Relaxed structures: amorphous SiO2/HfO2 with an oxide layer of 75% Nd and 25% Ti

Each slab has the added oxide between SiO2 below and HfO2 above. Learned potentials melted, quenched and relaxed it. DFT then relaxed only its middle, for up to 12 steps.

A slab (Hf24Nd6O109Si24Ti2), relaxed in r2SCAN:
165
Lattice="10.5 0 0 0 10.5 0 0 0 29" pbc="T T F"
O 6.674 5.241 5.084
O 9.338 4.465 5.225
O 5.724 2.921 5.328
O 8.583 6.984 5.314
O 5.652 0.36 5.457
O 3.814 4.537 5.539
O 0.932 2.723 5.601
O 0.122 8.522 5.556
O 7.84 9.416 5.552
Si 8.158 5.497 5.714
O 5.369 8.294 5.704
O 1.144 0.239 5.799
Si 5.435 4.437 5.783
O 3.397 1.702 5.891
O 3.029 6.829 5.92
Si 9.041 8.372 5.97
Si 5.002 1.686 6.074
Si 6.322 9.556 6.118
Si 0.051 3.935 6.178
Si 1.845 1.586 6.301
O 1.177 5.092 6.401
O 2.973 9.179 6.445
Si 1.333 9.261 6.402
Si 2.759 5.348 6.502
Si 4.019 7.942 6.536
O 5.596 4.886 7.345
O 8.157 5.403 7.341
O 5.412 1.902 7.619
O 9.838 3.473 7.573
O 8.956 8.503 7.592
O 6.14 9.698 7.736
O 7.779 0.946 7.891
O 1.737 1.59 7.921
O 4.577 7.365 7.972
O 0.969 8.95 7.959
O 3.217 5.222 8.084
Si 8.679 4.283 8.392
Si 4.744 5.787 8.398
Si 6.705 1.974 8.539
Si 9.995 9.21 8.604
O 9.903 0.354 8.654
O 7.448 3.324 8.85
Si 7.093 10.297 8.898
Si 0.776 1.17 9.157
O 9.398 4.8 9.716
O 6.329 0.993 9.807
O 5.294 5.442 9.838
O 7.916 9.43 9.915
O 0.403 2.507 10.014
O 1.568 0.079 10.165
O 10.269 8.721 10.167
O 1.368 5.065 10.388
Si 0.096 4.057 10.54
O 2.163 7.762 10.597
Si 1.242 9.082 10.787
Si 1.977 6.262 11.318
Si 5.11 5.717 11.417
O 3.498 5.781 11.736
O 5.801 7.089 11.79
Nd 8.869 10.228 11.914
O 10.054 3.898 12.037
O 5.631 4.48 12.301
O 0.933 9.373 12.379
O 1.219 6.361 12.7
O 6.764 0.154 12.821
Nd 5.387 8.735 13.091
O 8.522 8.568 13.234
O 3.154 8.369 13.517
Ti 10.321 3.298 13.739
O 9.682 1.613 13.83
O 6.519 2.59 13.786
Si 1.674 8.922 13.815
Si 5.715 4.002 13.859
Si 6.238 1.039 14.069
O 1.569 3.376 14.097
O 4.695 0.507 14.328
Nd 2.743 5.665 14.271
O 4.236 3.736 14.466
O 6.561 5.055 14.728
O 0.787 7.998 14.829
Si 8.336 8.395 14.812
O 1.666 10.263 14.779
O 6.65 8.339 15.047
Nd 2.89 1.784 15.111
O 9.733 4.118 15.3
O 8.652 6.919 15.413
O 6.922 0.678 15.491
O 4.402 6.696 15.673
O 9.157 9.539 15.653
Nd 8.962 1.39 16.105
Hf 6.563 6.373 16.196
O 1.709 5.787 16.323
Ti 0.621 9.28 16.297
Hf 10.092 5.763 16.404
Nd 5.207 9.796 16.56
O 3.412 0.818 17.092
O 0.371 0.505 17.167
O 1.86 8.554 17.321
O 8.214 5.429 17.356
Hf 3.387 6.342 17.505
O 5.435 5.402 17.567
O 10.063 7.857 17.71
O 6.907 8.05 17.691
O 4.278 8.107 17.949
O 10.48 4.617 18.087
O 5.704 0.833 18.172
O 8.682 1.157 18.471
O 3.257 4.459 18.457
Hf 3.504 0.947 19.057
Hf 8.498 7.993 19.078
Hf 0.191 1.021 19.199
O 1.824 2.312 19.154
Hf 8.604 4.742 19.204
O 1.92 6.454 19.176
Hf 1.088 8.27 19.231
O 7.067 3.384 19.261
Hf 5.266 4.451 19.313
Hf 1.438 4.361 19.4
Hf 5.615 8.045 19.404
O 1.863 10.194 19.42
Hf 7.002 1.059 19.53
O 7.27 6.409 19.662
O 7.249 9.516 19.736
O 9.912 9.537 19.803
O 4.505 2.623 19.889
O 9.884 2.984 19.913
O 4.587 6.31 19.91
O 9.763 6.433 19.907
O 4.521 9.806 19.923
O 0.629 1.049 21.499
O 5.878 1.041 21.495
O 5.872 4.544 21.49
O 0.623 4.558 21.496
O 5.879 8.039 21.497
O 0.631 8.063 21.506
O 3.348 1.047 21.691
O 8.598 1.048 21.695
O 3.342 4.547 21.683
O 8.595 4.553 21.689
O 3.349 8.05 21.694
O 8.601 8.052 21.701
Hf 4.459 2.798 21.971
Hf 9.708 2.802 21.976
Hf 4.462 6.296 21.973
Hf 9.713 6.302 21.985
Hf 4.464 9.798 21.978
Hf 9.717 9.802 21.99
Hf 7.124 1.045 23.082
Hf 1.875 1.051 23.084
Hf 7.12 4.546 23.078
Hf 1.875 4.551 23.079
Hf 7.126 8.045 23.086
Hf 1.88 8.052 23.089
O 0.574 2.809 23.45
O 5.823 2.797 23.448
O 3.018 2.801 23.501
O 8.265 2.799 23.501
O 0.582 6.306 23.459
O 3.024 6.296 23.5
O 5.827 6.29 23.451
O 8.27 6.295 23.51
O 0.58 9.81 23.47
O 3.024 9.802 23.506
O 5.829 9.794 23.456
O 8.27 9.799 23.512

A slab (Hf24Nd6O109Si24Ti2), relaxed in r2SCAN:
165
Lattice="10.5 0 0 0 10.5 0 0 0 29" pbc="T T F"
O 9.456 5.36 5.213
O 6.75 5.894 5.234
O 4.896 7.964 5.208
O 4.37 0.25 5.509
O 0.571 7.324 5.509
O 1.628 4.806 5.595
O 2.514 9.02 5.61
O 4.18 5.397 5.666
Si 5.356 6.507 5.827
Si 0.357 5.767 5.948
Si 4.083 9.208 5.933
O 6.089 2.103 5.975
O 3.513 2.834 5.954
Si 8.049 5.33 6.039
O 0.042 10.028 5.963
Si 1.043 8.726 6.169
Si 4.574 1.642 6.327
Si 3.06 4.377 6.267
O 7.927 3.803 6.548
O 8.487 1.21 6.745
Si 7.349 2.369 6.956
Si 9.803 0.37 7.167
O 8.207 6.273 7.36
O 5.62 6.753 7.41
O 4.476 9.098 7.514
O 0.142 5.611 7.569
O 1.114 8.47 7.761
O 4.504 1.344 7.931
O 0.369 1.413 7.871
O 2.906 4.525 7.891
Si 4.758 7.742 8.348
O 9.441 9.755 8.296
O 6.78 2.412 8.492
Si 9.351 6.058 8.474
O 3.315 7.041 8.514
Si 0.017 8.71 8.919
Si 2.806 5.616 9.117
O 9.511 7.476 9.139
Si 5.492 1.711 9.176
Si 0.619 1.604 9.432
O 8.837 5.102 9.673
O 1.607 0.354 9.845
O 5.412 8.028 9.774
O 1.4 5.989 9.871
O 6.048 0.499 10.117
O 9.607 1.562 10.057
O 4.76 2.74 10.152
O 6.251 4.926 10.203
O 3.711 5.082 10.329
O 0.713 8.582 10.403
O 1.366 2.556 10.579
Si 7.677 5.429 10.772
Si 4.95 4.187 10.852
Si 1.179 7.126 11.041
O 7.492 7.083 11.081
Si 6.02 7.787 11.229
Si 1.82 1.069 11.337
Si 6.646 0.208 11.599
Si 9.474 1.11 11.6
O 8.311 10.453 11.566
O 2.596 7.382 11.776
O 6.23 9.187 12.001
O 0.419 0.504 12.147
O 3.164 0.969 12.109
O 0.035 6.662 12.072
O 7.928 4.786 12.183
O 5.154 6.85 12.229
O 4.972 3.998 12.445
O 9.044 2.265 12.595
O 6.339 1.359 12.688
Nd 9.076 8.331 12.885
Si 3.654 7.036 12.955
Nd 10.094 4.55 13.178
O 1.213 2.786 13.618
Nd 4.15 2.21 13.714
O 3.335 5.721 13.796
O 3.801 8.374 13.858
Nd 6.614 5.359 14.124
Hf 7.811 2.028 14.225
O 8.37 6.826 14.204
O 7.596 10.42 14.462
O 8.388 3.864 14.616
O 2.538 0.113 14.89
Hf 1.067 1.464 15.018
O 6.078 2.551 15.137
O 0.326 5.548 15.054
O 9.879 9.089 15.057
O 9.49 1.489 15.475
O 5.609 6.828 15.49
Ti 3.373 9.08 15.458
O 2.609 2.629 15.69
Nd 2.36 5.116 15.693
Ti 8.591 10.105 15.828
Nd 9.592 7.049 16.311
O 2.232 7.958 16.27
O 7.657 8.792 16.851
O 4.61 9.145 16.854
O 7.668 6.103 17.225
Hf 6.047 7.436 17.25
O 7.881 0.808 17.314
O 0.932 0.944 17.25
O 0.717 3.509 17.305
O 4.278 3.72 17.302
O 4.296 1.157 17.436
O 7.794 3.354 17.381
O 1.124 6.318 17.517
O 3.9 6.51 17.493
Hf 5.957 2.43 17.583
Hf 9.505 2.3 17.666
Hf 2.621 2.353 17.746
Si 2.462 7.298 17.915
O 9.717 9.082 18.388
O 2.434 8.834 18.626
Hf 4.431 10.147 18.749
Hf 7.789 4.907 18.834
Hf 7.819 9.955 18.806
Hf 0.665 4.881 18.94
Hf 4.304 4.993 18.902
O 6.077 8.936 18.937
Hf 0.798 10.164 18.857
O 2.522 3.815 19.137
O 6.004 3.757 19.104
O 6.099 0.959 19.218
O 9.507 3.67 19.161
O 5.995 6.269 19.21
O 2.571 0.916 19.315
O 9.607 0.992 19.292
O 9.532 6.165 19.308
O 2.529 6.374 19.405
O 0.801 5.085 20.968
O 4.308 5.085 20.97
O 7.801 5.082 20.972
O 0.801 10.334 20.968
O 4.311 10.335 20.969
O 7.802 10.333 20.972
O 0.8 2.358 21.161
O 4.303 2.36 21.163
O 7.8 2.358 21.169
O 0.803 7.609 21.16
O 4.305 7.609 21.164
O 7.803 7.608 21.166
Hf 2.553 1.246 21.452
Hf 6.051 1.242 21.457
Hf 9.55 1.243 21.455
Hf 2.553 6.495 21.452
Hf 6.054 6.493 21.456
Hf 9.552 6.494 21.454
Hf 0.802 3.829 22.55
Hf 4.303 3.829 22.552
Hf 7.801 3.829 22.555
Hf 0.804 9.079 22.551
Hf 4.306 9.079 22.553
Hf 7.804 9.078 22.555
O 2.551 5.121 22.922
O 6.052 5.119 22.929
O 9.551 5.121 22.926
O 2.554 10.372 22.921
O 6.053 10.369 22.931
O 9.553 10.371 22.927
O 2.55 2.681 22.976
O 6.049 2.679 22.983
O 9.553 2.681 22.979
O 2.553 7.931 22.977
O 6.054 7.928 22.982
O 9.555 7.931 22.978

A slab (Hf24Nd6O109Si24Ti2), relaxed in r2SCAN:
165
Lattice="10.5 0 0 0 10.5 0 0 0 29" pbc="T T F"
O 3.771 7.743 5.144
O 9.585 5.311 5.247
O 9.933 0.17 5.422
O 9.465 2.635 5.37
O 1.26 6.575 5.421
O 5.697 9.625 5.424
O 1.648 9.165 5.522
O 7.476 1.032 5.785
Si 2.315 7.725 5.84
O 9.752 8.157 5.8
O 6.062 6.858 5.915
Si 5.131 8.196 5.931
Si 10.224 6.617 5.985
Si 9.016 1.282 6.138
O 4.958 1.707 6.121
Si 0.182 9.459 6.138
Si 6.038 0.501 6.247
Si 9.757 3.975 6.175
O 5.662 4.224 6.489
O 0.708 3.971 6.893
Si 4.71 3.021 7.059
O 3.136 3.356 7.087
Si 5.891 5.716 7.089
O 8.655 4.036 7.364
O 2.402 7.455 7.45
O 4.741 8.423 7.502
O 9.818 6.382 7.557
O 0.458 9.829 7.714
O 6.136 0.165 7.807
O 9.345 1.273 7.759
Si 1.774 3.389 7.958
O 4.539 5.926 7.981
O 7.151 5.95 8.078
Si 8.667 5.42 8.198
Si 3.788 7.325 8.257
O 1.317 1.88 8.389
Si 0.189 0.711 8.547
O 5.104 2.772 8.603
Si 5.568 10.191 9.253
O 2.16 3.98 9.475
O 3.941 10.04 9.535
O 6.434 8.887 9.631
O 9.069 5.19 9.735
O 3.546 7.554 9.822
O 10.412 0.533 10.113
Si 5.501 2.488 10.095
O 9.095 8.839 10.153
O 1.398 8.991 10.211
O 5.94 0.927 10.308
Si 3.003 8.977 10.398
O 6.631 3.43 10.708
Si 7.592 8.49 10.699
Si 10.445 9.522 10.759
O 4.106 2.613 10.935
Si 2.863 3.702 10.931
O 7.56 6.903 10.985
Si 8.843 5.893 11.198
O 3.483 5.093 11.497
O 10.129 6.608 11.772
O 3.294 9.181 11.969
O 7.178 9.297 12.028
O 1.957 3.071 12.145
O 8.352 4.724 12.237
Si 7.24 3.571 12.251
O 10.398 9.636 12.354
O 7.847 2.109 12.65
Si 3.423 5.729 12.986
Nd 5.588 1.253 13.105
O 2.266 6.844 13.093
O 5.958 3.731 13.227
O 4.651 6.712 13.482
Ti 3.589 8.351 13.583
Nd 9.766 1.069 13.658
Nd 0.156 7.628 13.703
Si 2.321 3.043 13.776
Hf 6.889 8.746 13.935
O 4.971 9.516 13.904
O 8.362 7.407 14.025
O 3.168 4.481 14.054
O 3.362 1.872 14.241
O 7.636 10.479 14.425
O 0.877 2.973 14.491
O 2.418 8.736 14.964
O 0.083 9.794 15.055
O 5.762 1.89 15.277
Nd 5.473 4.285 15.581
O 9.106 1.911 15.651
O 10.018 6.274 15.667
O 6.532 7.795 15.69
O 7.719 4.941 15.766
Ti 8.241 6.634 15.77
Si 1.382 9.545 15.969
Hf 7.41 1.034 16.234
Nd 9.996 3.951 16.235
Hf 4.065 1.127 16.359
O 2.104 0.429 16.486
O 5.577 10.27 16.537
O 4.158 2.936 17.145
O 4.81 5.812 17.125
O 1.021 8.733 17.323
O 7.215 2.625 17.413
Hf 6.29 8.681 17.499
O 7.927 10.165 17.648
O 7.911 7.233 17.667
O 0.687 3.111 18.012
O 4.427 8.23 18.195
O 4.08 0.769 18.446
O 0.831 5.968 18.524
Nd 0.916 0.806 18.679
Hf 4.405 6.127 18.944
O 8.891 4.524 18.98
Hf 4.291 2.756 19.198
Hf 0.887 7.953 19.19
Hf 7.525 3.083 19.258
O 5.923 4.371 19.263
O 3.154 4.517 19.251
Hf 7.933 6.207 19.329
Hf 1.181 4.327 19.432
O 9.953 9.564 19.426
O 6.259 9.545 19.474
Hf 4.136 9.577 19.608
O 2.175 9.654 19.588
O 9.086 1.62 19.748
Hf 8.165 10.238 19.677
O 6.055 1.805 19.942
O 2.45 2.129 19.926
O 6.093 6.905 19.888
O 2.706 7.138 19.915
O 9.527 7.114 19.97
O 0.794 3.251 21.507
O 4.299 3.25 21.501
O 7.798 3.252 21.504
O 0.799 8.502 21.517
O 4.301 8.503 21.517
O 7.802 8.505 21.518
O 0.798 0.725 21.704
O 4.298 0.723 21.703
O 7.798 0.724 21.711
O 0.8 5.976 21.705
O 4.3 5.977 21.7
O 7.799 5.979 21.705
Hf 2.549 1.841 21.987
Hf 6.048 1.839 21.989
Hf 9.548 1.842 21.993
Hf 2.55 7.093 21.998
Hf 6.049 7.094 21.997
Hf 9.55 7.095 21.999
Hf 0.798 4.505 23.091
Hf 4.298 4.503 23.085
Hf 7.797 4.503 23.089
Hf 0.798 9.758 23.1
Hf 4.298 9.758 23.1
Hf 7.799 9.756 23.104
O 2.548 0.408 23.521
O 6.045 0.405 23.525
O 9.55 0.407 23.525
O 2.55 3.212 23.456
O 6.047 3.21 23.458
O 9.545 3.211 23.464
O 2.55 5.652 23.518
O 6.046 5.651 23.518
O 9.548 5.652 23.519
O 2.549 8.464 23.471
O 6.05 8.462 23.473
O 9.551 8.464 23.474

A slab (Hf24Nd6O109Si24Ti2), relaxed in r2SCAN:
165
Lattice="10.5 0 0 0 10.5 0 0 0 29" pbc="T T F"
O 0.125 0.099 5.028
O 0.422 7.996 5.085
O 2.744 9.601 5.235
O 8.546 9.056 5.332
O 8.246 1.367 5.452
Si 1.164 9.407 5.494
O 7.656 3.997 5.637
O 8.871 6.288 5.595
Si 9.131 0.048 5.735
Si 9.46 7.758 5.815
O 4.395 0.877 6.185
O 6.388 6.367 6.172
O 4.925 8.612 6.25
Si 7.792 2.586 6.442
Si 7.702 5.45 6.371
Si 3.871 9.848 6.42
O 3.899 6.18 6.892
Si 5.206 7.167 6.933
O 3.931 3.467 6.996
O 6.352 2.299 7.096
O 1.158 9.436 7.105
Si 4.771 2.083 7.228
O 9.299 10.493 7.364
O 9.624 7.905 7.451
O 8.867 2.793 7.653
Si 3.706 4.853 7.828
Si 10.282 9.322 7.912
O 7.91 5.144 7.977
O 3.472 9.816 8.007
O 2.251 5.004 8.527
O 5.641 7.363 8.498
O 4.45 1.598 8.741
Si 8.786 3.986 8.764
O 4.838 4.898 8.988
Si 3.84 0.214 9.353
O 10.271 4.333 9.355
O 0.512 6.782 9.422
O 10.486 9.265 9.519
Si 1.079 5.278 9.575
Si 5.29 6.312 9.669
O 7.791 3.578 9.97
O 2.4 0.56 10.095
O 3.916 6.904 10.347
Si 0.296 7.987 10.472
O 4.873 10.184 10.463
O 6.506 6.132 10.649
O 1.817 5.348 11.066
O 9.012 1.868 11.342
Si 2.754 6.664 11.402
O 1.705 7.962 11.416
Si 7.855 3.011 11.469
Si 1.827 0.873 11.567
O 9.714 7.721 11.636
O 0.423 10.439 11.839
O 1.485 2.38 11.967
Si 9.459 0.626 12.269
O 6.533 2.417 12.254
Nd 7.737 6.607 12.316
O 8.195 4.228 12.516
O 8.264 10.102 12.519
Nd 5.843 10.407 12.453
O 2.967 0.336 12.634
O 5.81 8.058 12.737
O 3.416 6.584 12.875
Si 4.91 6.958 13.512
O 5.851 5.633 13.634
O 10.028 1.32 13.66
Nd 0.387 8.32 13.682
Nd 0.939 3.229 13.948
O 0.005 5.62 14.013
Hf 6.78 3.602 14.075
Si 2.878 0.289 14.281
O 4.471 0.063 14.632
O 7.712 1.929 14.736
O 8.783 7.323 14.742
O 1.991 9.494 14.678
O 2.347 1.664 14.954
O 4.999 3.263 14.99
O 4.468 7.621 14.951
O 8.049 4.842 15.155
Si 9.39 5.75 15.163
Ti 9.2 1.125 15.314
O 9.465 9.655 15.388
O 6.857 9.275 15.452
Si 8.282 8.589 15.755
O 10.362 2.245 15.978
O 2.289 5.589 16.076
Hf 5.064 9.663 16.376
Hf 3.992 6.492 16.512
Si 5.184 3.438 16.585
O 9.964 5.646 16.656
O 5.314 5.09 16.836
O 6.652 2.876 16.915
O 8.176 7.873 17.201
Nd 1.852 1.808 17.476
O 5.069 8.023 17.488
Ti 1.205 5.703 17.603
O 4.063 2.952 17.654
O 3.423 10.255 17.723
Nd 7.607 5.279 17.836
O 6.006 0.068 17.881
O 1.131 3.931 17.975
O 0.474 7.515 17.97
O 0.717 10.376 17.978
O 2.944 6.963 18.181
O 8.469 0.216 18.286
O 8.903 3.41 18.252
Hf 1.894 8.877 18.533
Hf 7.399 2.015 18.658
Hf 7.212 8.925 18.717
O 6.552 6.904 19.149
O 6.419 3.951 19.239
Hf 4.569 0.173 19.599
O 0.639 1.906 19.583
O 0.829 5.59 19.648
Hf 10.026 0.228 19.657
Hf 4.625 3.473 19.732
Hf 10.242 3.718 19.655
Hf 4.683 7.229 19.68
Hf 10.079 7.144 19.812
O 5.866 1.672 19.906
O 8.823 5.509 20.036
O 3.357 1.809 20.097
O 3.899 5.356 20.091
O 8.643 8.797 20.102
O 0.69 8.941 20.117
O 3.323 8.893 20.072
O 5.779 9.089 20.063
O 8.688 1.868 20.257
O 4.603 0.136 21.812
O 9.855 0.137 21.823
O 4.603 3.643 21.817
O 9.854 3.64 21.825
O 4.602 7.136 21.814
O 9.855 7.134 21.823
O 2.076 0.136 22.01
O 7.327 0.137 22.013
O 2.073 3.64 22.004
O 7.328 3.638 22.014
O 2.073 7.133 22.01
O 7.327 7.138 22.016
Hf 3.192 1.889 22.291
Hf 8.445 1.887 22.304
Hf 3.193 5.387 22.296
Hf 8.445 5.389 22.308
Hf 3.191 8.885 22.294
Hf 8.443 8.887 22.306
Hf 0.61 0.135 23.404
Hf 5.853 0.136 23.398
Hf 0.611 3.636 23.405
Hf 5.857 3.637 23.401
Hf 0.608 7.134 23.408
Hf 5.852 7.137 23.402
O 1.758 1.889 23.821
O 4.56 1.888 23.766
O 7.001 1.887 23.825
O 9.815 1.887 23.778
O 1.757 5.382 23.828
O 4.559 5.396 23.775
O 7.001 5.385 23.829
O 9.812 5.393 23.784
O 1.758 8.884 23.827
O 4.56 8.888 23.767
O 7.002 8.887 23.829
O 9.816 8.889 23.777

A slab (Hf24Nd6O109Si24Ti2), relaxed in r2SCAN:
165
Lattice="10.5 0 0 0 10.5 0 0 0 29" pbc="T T F"
O 7.008 1.477 5.122
O 7.602 4.289 5.155
O 7.91 9.407 5.207
O 3.692 1.853 5.322
O 3.615 4.779 5.423
O 8.846 6.849 5.38
O 2.352 7.379 5.498
O 5.194 10.15 5.526
O 0.074 8.82 5.731
O 2.514 9.981 5.824
Si 6.789 10.482 5.766
Si 7.038 2.917 5.892
Si 9.007 8.393 5.933
Si 7.943 5.652 6.027
Si 3.836 0.393 6.076
Si 3.943 3.288 6.077
Si 2.973 6.073 6.245
Si 1.629 8.667 6.219
O 6.534 6.389 6.34
O 5.534 3.272 6.433
O 1.665 5.462 6.996
O 8.116 2.613 7.058
O 2.869 3.189 7.306
O 4.109 6.675 7.251
O 8.678 5.124 7.391
O 6.96 10.434 7.387
O 8.649 8.45 7.532
O 0.127 3.354 7.61
O 3.984 0.674 7.682
Si 5.672 6.67 7.671
Si 1.584 4.051 7.774
O 1.655 8.47 7.845
Si 9.042 3.619 7.906
Si 7.398 9.168 8.307
O 6.181 8.06 8.367
O 5.913 5.393 8.639
Si 3.523 0.515 9.271
O 1.89 4.285 9.326
O 8.347 3.793 9.376
Si 2.024 8.429 9.407
O 3.276 9.415 9.594
Si 6.818 4.467 9.665
O 2.263 1.378 9.767
O 5.846 3.207 9.792
O 7.766 9.631 9.787
O 2.332 6.915 9.924
O 4.841 0.847 10.171
O 0.746 8.944 10.278
Si 2.212 5.393 10.475
Si 5.693 2.014 10.866
Si 7.935 0.012 11.125
O 7.205 1.426 11.103
O 7.091 5.255 11.052
O 9.549 0.284 11.286
O 3.518 4.934 11.289
O 0.89 5.06 11.343
Nd 1.068 2.374 11.442
Si 0.21 9.639 11.632
O 6.041 7.439 11.998
O 5.115 2.63 12.227
O 1.309 0.027 12.415
Si 6.801 6.066 12.421
O 7.383 9.659 12.396
O 10.044 8.504 12.568
Si 6.036 8.829 12.855
O 4.658 9.589 12.945
Hf 4.104 4.141 13.036
Nd 0.023 6.125 13.026
O 2.513 2.651 13.166
O 10.229 3.323 13.231
O 8.151 6.276 13.305
O 5.862 5.173 13.449
O 2.428 5.44 13.818
Nd 2.719 9.757 14.123
O 6.524 8.316 14.361
O 1.178 7.689 14.523
Nd 9.139 8.874 14.665
Si 2.671 2.562 14.814
Si 10.299 3.593 14.787
O 3.938 3.535 15.022
O 8.04 0.259 15.101
O 9.835 5.135 15.065
O 3.915 7.752 15.101
Ti 2.413 6.568 15.188
O 2.763 1.08 15.366
Nd 7.419 4.856 15.376
O 1.258 3.204 15.481
Si 5.455 8.057 15.591
O 9.266 2.797 15.783
O 0.238 9.809 15.966
O 6.647 2.757 16.169
O 6.054 6.661 16.223
Ti 8.027 1.45 16.319
O 5.456 9.478 16.343
O 1.765 5.982 16.79
O 9.429 0.999 17.791
Nd 0.507 2.722 17.782
O 7.254 4.798 17.788
O 7.002 0.918 17.886
O 9.622 7.992 17.88
Hf 0.273 9.798 17.899
Hf 5.858 2.881 18.049
O 4.683 4.605 18.046
O 4.546 1.246 18.079
O 9.995 4.771 18.121
O 4.469 7.933 18.126
O 6.976 8.182 18.156
Hf 5.948 6.377 18.328
Hf 0.543 6.518 18.288
Hf 5.673 9.809 18.303
O 1.623 0.665 18.541
O 1.615 8.404 18.526
O 2.213 3.1 19.196
Hf 3.225 1.294 19.535
O 7.266 2.883 19.497
Hf 8.533 4.614 19.504
Hf 8.346 1.069 19.59
Hf 3.421 4.596 19.609
O 2.089 6.129 19.573
Hf 3.213 7.927 19.592
Hf 8.381 8.141 19.593
O 7.33 6.314 19.827
O 4.189 9.856 19.915
O 7.132 9.918 19.902
O 9.742 9.861 19.915
O 9.74 2.786 19.99
O 4.599 2.883 20.076
O 4.619 6.343 20.066
O 9.835 6.458 20.059
O 3.377 1.122 21.694
O 8.627 1.104 21.693
O 3.378 4.615 21.687
O 8.627 4.605 21.688
O 3.377 8.124 21.69
O 8.627 8.108 21.691
O 0.657 1.115 21.889
O 5.907 1.113 21.886
O 0.656 4.612 21.889
O 5.906 4.612 21.883
O 0.654 8.117 21.89
O 5.906 8.116 21.885
Hf 4.791 2.863 22.172
Hf 10.042 2.862 22.175
Hf 4.795 6.364 22.169
Hf 10.044 6.362 22.174
Hf 4.79 9.865 22.176
Hf 10.04 9.864 22.178
Hf 2.127 1.117 23.28
Hf 7.376 1.108 23.277
Hf 2.132 4.615 23.275
Hf 7.379 4.607 23.273
Hf 2.129 8.118 23.277
Hf 7.378 8.108 23.276
O 3.425 2.871 23.649
O 8.671 2.856 23.646
O 3.428 6.368 23.641
O 8.676 6.352 23.646
O 0.982 2.867 23.705
O 6.23 2.861 23.7
O 0.987 6.367 23.7
O 6.234 6.361 23.697
O 0.98 9.87 23.706
O 3.423 9.869 23.651
O 6.229 9.861 23.704
O 8.671 9.853 23.652
